Relaxed structures from a DFT study of these cases:
- MoCl5 adsorbed on a full inhibitor layer of butylphosphonic acid (bound by BuPO3H2 → PC4H10O3* + ½ H2; 5.4 per nm²) on bare Cu(111)
- the reaction MoCl5 → MoCl4* + Cl* at a full inhibitor layer of butylphosphonic acid (bound by BuPO3H2 → PC4H10O3* + ½ H2; 5.4 per nm²) on bare Cu(111)
- the reaction [C4H9O3P]H* + MoCl5 → [C4H9O3P]MoCl4* + HCl at a full inhibitor layer of butylphosphonic acid (bound by BuPO3H2 → PC4H10O3* + ½ H2; 5.4 per nm²) on bare Cu(111)
- MoCl5 adsorbed on a full inhibitor layer of butylphosphonic acid (bound by BuPO3H2 → PC4H10O3* + ½ H2; 5.4 per nm²), less one molecule per cell, on bare Cu(111)
- the reaction [C4H10O3P]* + MoCl5 → Cl* + [C4H10O3P]MoCl4* at a full inhibitor layer of butylphosphonic acid (bound by BuPO3H2 → PC4H10O3* + ½ H2; 5.4 per nm²), less one molecule per cell, on bare Cu(111)
- the reaction MoCl5 → MoCl4* + Cl* at a full inhibitor layer of butylphosphonic acid (bound by BuPO3H2 → PC4H10O3* + ½ H2; 5.4 per nm²), less one molecule per cell, on bare Cu(111)

They can include metastable forms and reference structures, such as a clean host or a free molecule. Learned potentials proposed many of the starting structures, and made any amorphous part.

A slab (C28Cl5Cu108H70MoO21P7, net moment 2.7 μB), relaxed in r2SCAN+rVV10 with the first 54 atoms held:
240
Lattice="13.0813 0 0 -6.5407 11.3288 0 0 0 30" pbc="T T F"
Cu 2.907 0 6
Cu 7.267 0 6
Cu 11.628 0 6
Cu 0.727 1.259 6
Cu 5.087 1.259 6
Cu 9.448 1.259 6
Cu -1.454 2.518 6
Cu 2.907 2.518 6
Cu 7.267 2.518 6
Cu 0.727 3.776 6
Cu 5.087 3.776 6
Cu 9.448 3.776 6
Cu -1.454 5.035 6
Cu 2.907 5.035 6
Cu 7.267 5.035 6
Cu -3.634 6.294 6
Cu 0.727 6.294 6
Cu 5.087 6.294 6
Cu -1.454 7.553 6
Cu 2.907 7.553 6
Cu 7.267 7.553 6
Cu -3.634 8.811 6
Cu 0.727 8.811 6
Cu 5.087 8.811 6
Cu -5.814 10.07 6
Cu -1.453 10.07 6
Cu 2.907 10.07 6
Cu 1.454 0 8.056
Cu 5.814 0 8.056
Cu 10.174 0 8.056
Cu -0.727 1.259 8.056
Cu 3.634 1.259 8.056
Cu 7.994 1.259 8.056
Cu 1.454 2.518 8.056
Cu 5.814 2.518 8.056
Cu 10.174 2.518 8.056
Cu -0.727 3.776 8.056
Cu 3.634 3.776 8.056
Cu 7.994 3.776 8.056
Cu -2.907 5.035 8.056
Cu 1.454 5.035 8.056
Cu 5.814 5.035 8.056
Cu -0.727 6.294 8.056
Cu 3.634 6.294 8.056
Cu 7.994 6.294 8.056
Cu -2.907 7.553 8.056
Cu 1.454 7.553 8.056
Cu 5.814 7.553 8.056
Cu -5.087 8.811 8.056
Cu -0.727 8.811 8.056
Cu 3.634 8.811 8.056
Cu -2.907 10.07 8.056
Cu 1.454 10.07 8.056
Cu 5.814 10.07 8.056
Cu 2.17 1.254 10.091
Cu 10.892 1.253 10.064
Cu -0.011 2.487 10.126
Cu 4.367 2.484 10.128
Cu 8.697 2.534 10.115
Cu 6.539 3.744 10.14
Cu 2.17 3.781 10.112
Cu 10.89 3.762 10.131
Cu -0.02 5.03 10.081
Cu 4.345 5.013 10.11
Cu 8.713 5.017 10.123
Cu -2.191 6.26 10.115
Cu 2.165 6.268 10.081
Cu 6.55 6.261 10.09
Cu -0.023 7.549 10.067
Cu 4.368 7.545 10.072
Cu 8.719 7.515 10.131
Cu -2.184 8.824 10.103
Cu 2.158 8.793 10.104
Cu 6.542 8.803 10.111
Cu 4.345 10.046 10.063
Cu -4.368 10.053 10.082
Cu 2.137 11.304 10.081
Cu 6.537 11.31 10.088
Cu 6.527 1.243 10.198
Cu -0.029 10.053 10.188
Cu -2.162 11.325 10.164
Cu 11.612 0.015 12.03
Cu 9.411 1.241 12.013
Cu 2.848 2.505 12.082
Cu 11.571 2.459 12.147
Cu 0.685 3.781 12.085
Cu 5.084 3.776 12.109
Cu 7.272 5.017 12.135
Cu 0.667 6.293 12.054
Cu 5.1 6.267 12.064
Cu 2.942 7.532 12.05
Cu 7.306 7.547 12.144
Cu -1.513 7.557 12.079
Cu -3.653 8.783 12.114
Cu 5.081 8.826 12.119
Cu -5.783 10.037 12.135
Cu 2.859 10.035 12.1
Cu -3.649 11.315 12.072
Cu 0.705 1.246 12.163
Cu 7.28 2.461 12.233
Cu 9.451 3.766 12.194
Cu 2.871 5.045 12.18
Cu -1.461 5.05 12.166
Cu -3.617 6.293 12.202
Cu 0.685 8.765 12.159
Cu 0.7 11.241 12.221
Cu 5.052 1.225 12.313
Cu -1.534 10.031 12.309
O -0.255 4.566 13.809
O 2.944 6.334 13.841
O 0.703 7.462 13.762
O -5.737 11.209 13.789
O 9.748 5.034 13.942
Cl 4.327 10.304 13.859
O 2.853 3.017 13.984
Cl 5.833 7.438 14.004
O 7.273 4.924 14.116
O 7.641 2.218 14.158
O 11.474 2.459 14.157
O 5.043 3.983 14.21
O 1.121 11.012 14.174
O -2.216 9.962 14.31
O 4.819 1.448 14.389
H 6.013 4.263 14.442
H 1.604 2.837 14.611
P 4.179 2.764 14.748
P 1.896 7.099 14.666
H 10.205 1.587 14.76
P -0.591 3.418 14.783
P 8.03 0.972 14.935
P 8.553 5.222 14.911
H 0.327 9.843 15.038
O 0.728 2.675 15.129
H -3.315 11.262 15.096
O -1.979 7.579 15.229
O 2.473 8.451 15.189
O 9.56 1.057 15.297
H -2.941 7.311 15.303
P -5.437 10.864 15.262
O 8.577 6.679 15.444
P -1.713 9.112 15.461
O -5.299 9.359 15.454
O 2.464 0.251 15.635
H 1.347 5.109 15.693
H 3.312 8.437 15.724
O -0.173 9.232 15.656
H -0.391 1.166 16.137
H 9.209 3.245 16.059
C 1.377 6.132 16.069
H 7.56 3.724 16.347
C 8.584 4.098 16.32
H -1.451 5.039 16.278
H 0.35 6.43 16.298
Mo 6.861 7.662 16.283
H 5.569 10.853 16.297
C 12.984 0.165 16.42
C -1.186 3.983 16.385
H 6.348 0.352 16.473
H 2.728 2.587 16.537
C 3.724 3.033 16.461
H 3.605 4.119 16.52
C 7.324 0.83 16.574
H 10.969 3.443 16.573
Cl 5.811 5.636 16.946
H 7.148 1.836 16.951
H 3.321 6.45 17.02
Cl 4.815 8.731 17.023
H -3.479 9.443 17.03
C -2.393 9.535 17.059
H 1.976 10.432 17.14
H -2.161 10.59 17.236
H 0.755 4.144 17.346
C 2.287 6.238 17.304
C 8.235 0.079 17.55
H 4.682 1.456 17.577
C 4.578 2.544 17.62
H 5.58 2.974 17.564
C -0.234 3.747 17.56
H 9.167 0.64 17.657
H -0.09 2.674 17.693
C 8.912 4.675 17.692
H 9.925 5.083 17.729
H 2.32 5.257 17.786
C 0.394 0.101 17.87
H 8.249 5.511 17.896
H 1.817 8.252 17.932
H 1.182 0.848 18.027
H -2.207 7.64 18.062
H -0.723 8.589 18.064
H -5.689 10.456 18.065
C -1.81 8.656 18.169
C 1.828 7.241 18.354
Cl 7.834 7.955 18.397
H 0.793 7.01 18.632
H 9.449 2.823 18.687
H 7.733 3.173 18.66
H -0.932 5.42 18.722
H 5.005 10.924 18.651
H 11.913 1.304 18.77
C 8.719 3.637 18.791
C 12.347 0.302 18.878
C 3.946 2.949 18.949
C -0.749 4.347 18.86
H 0.268 10.471 18.858
C 1.052 11.232 18.919
H 2.918 2.57 18.987
H 3.879 4.042 18.983
H -1.716 3.901 19.106
H 7.096 0.835 19.213
H 3.74 7.486 19.344
C 2.719 7.187 19.588
C -2.149 9.18 19.56
H -3.234 9.242 19.668
H 2.66 9.978 19.659
H -1.765 10.201 19.663
H 1.196 4.565 19.796
C 0.218 4.129 20.014
H 2.759 6.173 19.993
C 2.082 10.85 19.974
H 9.33 0.34 20.132
H 4.803 1.359 20.15
C 4.731 2.449 20.152
H 5.747 2.853 20.15
H 0.366 3.062 20.199
C 8.79 4.252 20.183
C 12.828 0.086 20.306
H 8.009 5.006 20.303
H 9.748 4.75 20.351
H 2.35 7.841 20.38
H 6.631 10.386 20.438
H 0.585 0.746 20.55
H -1.95 7.274 20.567
H -0.47 8.239 20.564
C -1.56 8.293 20.648
H -0.15 4.581 20.936
H 1.614 10.618 20.933
H 12.034 0.273 21.031
H 8.663 3.498 20.963
H 4.257 2.75 21.088
H -1.802 8.663 21.645

A slab (C28Cu108H70O21P7), relaxed in r2SCAN+rVV10 with the first 54 atoms held:
234
Lattice="13.0813 0 0 -6.5407 11.3288 0 0 0 27.5" pbc="T T F"
Cu 2.907 0 6
Cu 7.267 0 6
Cu 11.628 0 6
Cu 0.727 1.259 6
Cu 5.087 1.259 6
Cu 9.448 1.259 6
Cu -1.454 2.518 6
Cu 2.907 2.518 6
Cu 7.267 2.518 6
Cu 0.727 3.776 6
Cu 5.087 3.776 6
Cu 9.448 3.776 6
Cu -1.454 5.035 6
Cu 2.907 5.035 6
Cu 7.267 5.035 6
Cu -3.634 6.294 6
Cu 0.727 6.294 6
Cu 5.087 6.294 6
Cu -1.454 7.553 6
Cu 2.907 7.553 6
Cu 7.267 7.553 6
Cu -3.634 8.811 6
Cu 0.727 8.811 6
Cu 5.087 8.811 6
Cu -5.814 10.07 6
Cu -1.453 10.07 6
Cu 2.907 10.07 6
Cu 1.454 0 8.055
Cu 5.814 0 8.055
Cu 10.174 0 8.055
Cu -0.727 1.259 8.055
Cu 3.634 1.259 8.055
Cu 7.994 1.259 8.055
Cu 1.454 2.518 8.055
Cu 5.814 2.518 8.055
Cu 10.174 2.518 8.055
Cu -0.727 3.776 8.055
Cu 3.634 3.776 8.055
Cu 7.994 3.776 8.055
Cu -2.907 5.035 8.055
Cu 1.454 5.035 8.055
Cu 5.814 5.035 8.055
Cu -0.727 6.294 8.055
Cu 3.634 6.294 8.055
Cu 7.994 6.294 8.055
Cu -2.907 7.553 8.055
Cu 1.454 7.553 8.055
Cu 5.814 7.553 8.055
Cu -5.087 8.811 8.055
Cu -0.727 8.811 8.055
Cu 3.634 8.811 8.055
Cu -2.907 10.07 8.055
Cu 1.454 10.07 8.055
Cu 5.814 10.07 8.055
Cu 4.359 7.54 10.048
Cu 4.375 0.006 10.117
Cu 10.916 1.246 10.114
Cu 2.158 1.275 10.12
Cu -0.024 2.503 10.127
Cu 4.339 2.471 10.115
Cu 8.709 2.515 10.117
Cu 6.553 3.731 10.118
Cu 2.171 3.772 10.13
Cu 10.889 3.761 10.132
Cu -0.008 5.038 10.088
Cu 4.337 5.016 10.078
Cu 8.701 5.006 10.106
Cu -2.18 6.28 10.137
Cu 2.156 6.279 10.094
Cu 6.536 6.26 10.074
Cu -0.044 7.542 10.119
Cu 8.725 7.518 10.091
Cu -2.174 8.803 10.115
Cu 2.158 8.789 10.085
Cu 6.545 8.791 10.062
Cu -4.361 10.06 10.075
Cu 4.366 10.079 10.088
Cu 2.145 11.318 10.071
Cu 6.545 11.297 10.106
Cu 6.525 1.241 10.199
Cu -0.015 10.053 10.159
Cu 2.882 0.003 12.049
Cu 9.44 1.214 12.044
Cu 5.06 3.765 12.032
Cu 2.984 7.576 12.049
Cu 0.718 1.23 12.137
Cu 0.707 3.781 12.097
Cu 7.171 5.014 12.139
Cu -1.452 5.05 12.131
Cu 0.708 6.306 12.109
Cu 5.09 6.292 12.064
Cu 9.415 6.264 12.119
Cu 7.256 7.5 12.078
Cu -3.662 8.77 12.073
Cu 0.713 8.78 12.145
Cu 5.099 8.79 12.058
Cu 7.297 9.95 12.101
Cu 2.932 10.051 12.062
Cu 2.859 2.534 12.197
Cu 7.276 2.468 12.246
Cu 11.551 2.479 12.195
Cu 9.411 3.762 12.163
Cu 2.918 5.054 12.152
Cu -1.497 10.09 12.168
Cu 0.741 11.244 12.203
Cu 5.066 11.268 12.179
Cu 5.067 1.285 12.303
Cu -1.537 7.557 12.264
O -0.213 0.439 13.777
O -0.197 4.604 13.787
O 0.868 7.529 13.833
O 9.465 4.858 13.911
O 3.222 6.585 13.89
O 7.96 2.135 14.149
O 7.256 9.433 14.122
O -2.492 10.186 14.052
O 2.83 2.99 14.179
O 6.958 5.276 14.155
O 1.329 10.898 14.248
O 5.011 1.694 14.315
O 11.348 2.668 14.275
O -2.059 7.705 14.392
H 5.65 4.423 14.706
P 2.123 7.292 14.681
P -6.035 10.801 14.738
H -3.86 10.993 14.707
H 1.435 2.832 14.844
P -0.669 3.59 14.846
P 8.328 5.31 14.83
H 2.231 9.474 14.83
P 8.282 0.889 14.945
H 10.407 1.543 14.876
H -3.518 7.082 14.902
H 0.063 10.013 14.894
P 4.128 2.73 14.975
P -1.967 9.1 15.002
O 1.903 0.1 15.146
O 4.872 4.094 15.234
O 2.657 8.677 15.233
O 9.825 0.814 15.258
O 8.692 6.772 15.289
O 0.575 2.801 15.38
O -0.513 9.457 15.482
H 1.404 5.339 15.652
H 5.102 10.362 15.966
H -1.04 5.54 16.11
C 1.715 6.286 16.1
H 7.26 3.754 16.224
C 6.077 10.781 16.24
H 6.411 0.752 16.339
H -2.343 4.402 16.329
C -1.258 4.485 16.301
H -3.914 8.886 16.343
H 8.994 3.635 16.405
C 8.167 4.348 16.353
H 12.444 0.505 16.488
C 7.48 0.864 16.549
C -2.882 9.185 16.544
H 3.424 1.2 16.64
C 3.599 2.279 16.646
H 3.807 5.989 16.571
H 0.836 6.729 16.582
H 2.608 2.728 16.773
H -2.901 10.246 16.816
H 7.622 1.843 17.011
C 2.853 6.064 17.102
H 1.289 10.114 17.055
H 6.86 8.993 17.168
H -2.323 7.307 17.449
C 6.689 10.045 17.426
H 0.452 4.026 17.535
C 1.43 11.102 17.501
C -0.639 4.021 17.62
H 2.703 5.089 17.582
C 8.074 5.182 17.629
H 7.222 5.868 17.554
H 8.961 5.816 17.729
H 3.014 8.118 17.729
C -2.29 8.374 17.694
H -5.411 10.476 17.655
H 2.505 11.22 17.672
H 5.455 2.174 17.759
C 4.491 2.687 17.814
H -0.917 2.978 17.814
H 4.707 3.758 17.756
H -1.234 8.636 17.824
C 2.925 7.128 18.187
H 4.842 9.643 18.451
H -0.765 5.93 18.584
H 5.037 6.922 18.607
H 7.052 3.655 18.746
H 1.98 7.128 18.745
C 5.797 10.138 18.66
H -0.387 11.059 18.652
C -1.049 4.893 18.797
C 0.691 11.162 18.834
H 5.559 11.193 18.844
C 7.921 4.311 18.87
H -2.141 4.89 18.896
H -4.08 8.29 18.88
H 8.793 3.649 18.955
C -3.047 8.636 18.992
C 3.825 2.371 19.149
C 4.084 6.88 19.14
H -3.107 9.72 19.148
H 3.577 1.304 19.187
H 2.867 2.904 19.2
H 7.374 0.825 19.278
H 0.953 9.091 19.408
H 4.006 5.89 19.599
H 6.68 8.48 19.75
C 1.155 10.088 19.807
H 4.119 7.619 19.943
C 6.441 9.536 19.901
H 0.686 4.483 20.027
H 2.232 10.158 19.981
C -0.404 4.447 20.102
C 7.762 5.133 20.141
H 6.867 5.758 20.087
H -2.379 6.901 20.111
H -5.709 10.052 20.147
C -2.408 7.987 20.211
C 4.686 2.743 20.349
H -0.684 3.419 20.348
H 4.954 3.802 20.325
H 8.618 5.796 20.29
H -1.379 8.332 20.343
H 5.617 2.17 20.356
H 5.782 9.605 20.769
H 0.653 10.17 20.772
H -0.701 5.084 20.937
H 7.671 4.498 21.024
H -2.96 8.223 21.123
H 4.168 2.551 21.29

A slab (C28Cl5Cu108H70MoO21P7, net moment 2 μB), relaxed in r2SCAN+rVV10 with the first 54 atoms held:
240
Lattice="13.0813 0 0 -6.5407 11.3288 0 0 0 30" pbc="T T F"
Cu 2.907 0 6
Cu 7.267 0 6
Cu 11.628 0 6
Cu 0.727 1.259 6
Cu 5.087 1.259 6
Cu 9.448 1.259 6
Cu -1.454 2.518 6
Cu 2.907 2.518 6
Cu 7.267 2.518 6
Cu 0.727 3.776 6
Cu 5.087 3.776 6
Cu 9.448 3.776 6
Cu -1.454 5.035 6
Cu 2.907 5.035 6
Cu 7.267 5.035 6
Cu -3.634 6.294 6
Cu 0.727 6.294 6
Cu 5.087 6.294 6
Cu -1.454 7.553 6
Cu 2.907 7.553 6
Cu 7.267 7.553 6
Cu -3.634 8.811 6
Cu 0.727 8.811 6
Cu 5.087 8.811 6
Cu -5.814 10.07 6
Cu -1.453 10.07 6
Cu 2.907 10.07 6
Cu 1.454 0 8.056
Cu 5.814 0 8.056
Cu 10.174 0 8.056
Cu -0.727 1.259 8.056
Cu 3.634 1.259 8.056
Cu 7.994 1.259 8.056
Cu 1.454 2.518 8.056
Cu 5.814 2.518 8.056
Cu 10.174 2.518 8.056
Cu -0.727 3.776 8.056
Cu 3.634 3.776 8.056
Cu 7.994 3.776 8.056
Cu -2.907 5.035 8.056
Cu 1.454 5.035 8.056
Cu 5.814 5.035 8.056
Cu -0.727 6.294 8.056
Cu 3.634 6.294 8.056
Cu 7.994 6.294 8.056
Cu -2.907 7.553 8.056
Cu 1.454 7.553 8.056
Cu 5.814 7.553 8.056
Cu -5.087 8.811 8.056
Cu -0.727 8.811 8.056
Cu 3.634 8.811 8.056
Cu -2.907 10.07 8.056
Cu 1.454 10.07 8.056
Cu 5.814 10.07 8.056
Cu 6.546 1.25 10.138
Cu 10.884 1.236 10.079
Cu 2.19 1.253 10.093
Cu -0.021 2.506 10.059
Cu 4.361 2.487 10.103
Cu 8.718 2.489 10.11
Cu 10.889 3.749 10.14
Cu 2.18 3.762 10.081
Cu 6.536 3.764 10.13
Cu -0.029 5.036 10.133
Cu 4.351 5.032 10.101
Cu 8.708 4.991 10.075
Cu -2.185 6.26 10.075
Cu 2.15 6.281 10.141
Cu 6.526 6.277 10.113
Cu 0.003 7.526 10.11
Cu 8.709 7.567 10.067
Cu -2.197 8.811 10.106
Cu 2.174 8.779 10.092
Cu 6.512 8.812 10.135
Cu 4.335 10.026 10.126
Cu -4.376 10.066 10.142
Cu 0 10.052 10.115
Cu -2.174 11.325 10.128
Cu 2.174 11.28 10.086
Cu 6.536 11.298 10.077
Cu 4.345 7.52 10.156
Cu 0.738 1.269 12.028
Cu -3.621 6.314 11.975
Cu 2.917 0.043 12.115
Cu 9.46 1.161 12.077
Cu 2.878 2.523 12.133
Cu 11.655 2.453 12.124
Cu 0.705 3.735 12.07
Cu 5.081 3.777 12.084
Cu 2.873 5.03 12.106
Cu 7.282 5.038 12.144
Cu -1.468 7.504 12.066
Cu 7.267 7.571 12.077
Cu 0.651 8.763 12.121
Cu -1.423 10.052 12.138
Cu 5.054 11.245 12.051
Cu 0.746 11.307 12.141
Cu 5.15 1.249 12.2
Cu 7.261 2.544 12.167
Cu 9.464 3.68 12.159
Cu -1.49 4.966 12.224
Cu 5.091 6.243 12.212
Cu 2.864 7.491 12.189
Cu -3.618 8.81 12.161
Cu 5.073 8.761 12.203
Cu 2.876 9.983 12.165
Cu 7.262 10.068 12.201
Cu 0.677 6.217 12.262
O 11.968 0.899 13.739
O 8.532 5.937 13.691
O 3.771 3.378 13.772
O 8.802 0.518 13.916
O 8.079 2.924 13.958
Cl 1.857 8.731 14.011
O 2.969 0.178 14.113
O -2.517 4.468 14.119
O 0.491 5.794 14.19
O 5.307 6.161 14.245
O 4.777 8.642 14.151
O -3.51 8.941 14.201
O 7.01 10.298 14.237
O 5.436 1.546 14.305
O -1.445 10.298 14.507
H -1.154 11.258 14.562
H 1.826 0.909 14.708
P 9.644 5.563 14.686
P 12.895 0.238 14.768
P 8.671 1.774 14.786
P 4.711 2.778 14.844
H 10.393 3.071 14.819
H -2.908 7.671 14.753
P -3.015 10.252 14.787
H 5.565 4.806 14.882
P 5.42 7.524 14.941
H 7.127 8.799 14.869
O -2.494 6.777 14.973
O 0.958 1.269 15.1
O 6.958 7.855 15.143
O 10.071 2.265 15.319
H 0.095 3.37 15.257
O 5.74 3.878 15.259
P 0.745 5.537 15.637
O 2.304 5.4 15.881
H 8.094 4.384 16.015
H 4.633 10.626 16.047
H 7.094 0.603 16.129
H 3.045 1.683 16.149
C -0.059 4.014 16.129
H -1.127 4.231 16.158
C 8.807 5.189 16.213
C 7.779 1.433 16.313
C 3.78 2.462 16.339
C 5.446 11.324 16.283
H 8.21 6.099 16.353
H 11.508 0.96 16.476
H 7.171 2.323 16.497
H 3.209 3.382 16.48
H 3.658 7.433 16.505
C -3.386 10.36 16.532
O 0.27 6.719 16.551
C 4.745 7.436 16.594
H -4.282 10.983 16.59
H 2.484 5.474 16.851
H -4.552 8.605 16.993
H -2.576 10.932 16.99
H 6.247 5.949 17.132
H -2.816 8.354 17.14
H 5.009 8.387 17.069
H 0.482 2.239 17.181
H 10.225 4.008 17.314
H 4.609 5.389 17.274
C -3.618 9.074 17.322
H 9.181 0.191 17.398
C 0.412 3.303 17.406
C 9.654 4.927 17.449
C 5.247 6.26 17.448
Cl -0.393 9.57 17.354
H 6.63 9.862 17.375
C 8.655 1.14 17.538
H 5.179 1.237 17.463
C 6.243 10.879 17.51
H 0.574 0.199 17.643
H 9.422 1.915 17.635
C 4.585 2.148 17.599
H -2.704 5.739 17.591
H 1.424 3.609 17.668
H 5.301 2.954 17.791
Mo 0.674 7.665 18.189
H -1.451 3.006 18.409
H 8.07 3.963 18.511
H 2.887 1.253 18.571
C -0.49 3.492 18.615
H 4.466 10.375 18.585
C 8.763 4.796 18.676
Cl 2.451 8.971 18.691
H 7.118 0.264 18.758
C 7.836 1.085 18.824
C 3.669 1.984 18.808
H -0.709 4.553 18.769
H 8.142 5.694 18.752
C -3.677 9.411 18.809
C 5.373 10.956 18.76
H 11.582 0.663 18.888
H 7.247 2.004 18.909
Cl 2.038 5.777 18.88
C 5.275 6.595 18.938
H 3.148 2.93 18.99
H -4.367 10.249 18.961
H 6.106 7.285 19.12
H -2.688 9.762 19.12
H 4.366 7.136 19.203
H 7.974 7.903 19.404
H -3.427 7.395 19.53
H 6.28 4.772 19.583
H 0.428 1.871 19.722
H 4.521 4.731 19.717
C -4.103 8.237 19.669
C 5.4 5.368 19.829
H 4.916 0.594 19.911
C 0.114 2.906 19.882
Cl -0.698 7.345 19.944
H 6.331 9.415 19.946
H 10.111 3.674 19.953
C 9.518 4.588 19.979
C 6.047 10.465 20.03
C 8.69 0.919 20.073
C 4.411 1.551 20.064
H 2.68 11.295 20.067
H 9.434 1.714 20.154
H 0.991 3.478 20.19
H -2.875 5.412 20.176
H 5.17 2.285 20.345
H -6.131 11.036 20.257
H -0.6 2.915 20.708
H -4.105 8.493 20.73
H 8.83 4.515 20.824
H 3.726 1.44 20.907
H 5.471 5.65 20.881
H 5.374 10.558 20.885
H 8.074 0.948 20.975
